Relaxed structures: ZnO/Mg0.125Zn0.875O on Mg0.125Zn0.875O(0001)

Each layer is strained to the substrate's lattice, and an alloy is one quasirandom cell.

A superlattice of the two layers (Mg3O48Zn45), relaxed in r2SCAN:
96
Lattice="6.458 0 0 -3.229 5.5928 0 0 0 31.2394" pbc="T T T"
O 0 1.871 0.66
O 3.229 1.869 0.654
O -1.614 4.666 0.657
O 1.614 4.666 0.657
Zn 1.615 0.937 1.285
Zn 4.842 0.937 1.285
Zn 0 3.736 1.289
Zn 3.229 3.733 1.284
O 1.614 0.935 3.261
O 4.843 0.935 3.261
O 0 3.732 3.264
O 3.229 3.731 3.26
Zn 0 1.866 3.892
Zn 3.229 1.867 3.891
Zn -1.615 4.663 3.892
Zn 1.615 4.663 3.892
O 0 1.865 5.868
O 3.229 1.866 5.868
O -1.615 4.662 5.869
O 1.615 4.662 5.869
Zn 1.614 0.933 6.498
Zn 4.843 0.933 6.498
Zn 0 3.73 6.498
Zn 3.229 3.73 6.498
O 1.614 0.934 8.476
O 4.844 0.934 8.476
O 0 3.73 8.475
O 3.229 3.731 8.476
Zn 0 1.867 9.107
Zn 3.229 1.866 9.105
Zn -1.614 4.662 9.107
Zn 1.614 4.662 9.107
O 0 1.87 11.085
O 3.229 1.869 11.083
O -1.614 4.664 11.086
O 1.614 4.664 11.086
Zn 1.615 0.937 11.713
Zn 4.843 0.937 11.713
Zn 0 3.733 11.721
Zn 3.229 3.732 11.715
O 1.616 0.938 13.691
O 4.843 0.938 13.691
O 0 3.735 13.702
O 3.229 3.733 13.694
Zn 0.001 1.864 14.326
Zn 3.23 1.869 14.328
Zn -1.619 4.67 14.327
Zn 1.62 4.67 14.327
O 0 1.883 16.303
O 3.229 1.866 16.307
O -1.602 4.659 16.305
O 1.603 4.659 16.305
Zn 1.604 0.932 16.925
Zn 4.855 0.931 16.924
Mg 0 3.733 16.922
Zn 3.229 3.741 16.918
O 1.608 0.924 18.905
O 4.85 0.924 18.905
O 0 3.719 18.882
O 3.229 3.721 18.9
Zn 0 1.866 19.548
Zn 3.229 1.854 19.519
Zn -1.609 4.648 19.529
Zn 1.61 4.648 19.529
O 3.229 1.846 21.497
O 0 1.854 21.523
O -1.614 4.641 21.505
O 1.614 4.641 21.505
Zn 1.62 0.911 22.131
Zn 4.837 0.911 22.131
Zn 0 3.723 22.149
Zn 3.229 3.707 22.13
O 1.604 0.929 24.105
O 4.854 0.929 24.105
O -0.001 3.707 24.124
O 3.228 3.718 24.105
Mg 0 1.85 24.719
Zn 3.229 1.844 24.725
Zn -1.614 4.66 24.727
Zn 1.613 4.66 24.727
O 0 1.888 26.675
O 3.229 1.867 26.701
O -1.603 4.662 26.703
O 1.603 4.662 26.703
Zn 1.597 0.939 27.318
Zn 4.86 0.939 27.318
Mg 0 3.733 27.318
Zn 3.229 3.743 27.314
O 1.611 0.94 29.294
O 4.847 0.94 29.294
O 0 3.737 29.273
O 3.229 3.736 29.293
Zn 0 1.881 29.926
Zn 3.229 1.87 29.916
Zn -1.61 4.665 29.921
Zn 1.61 4.665 29.921
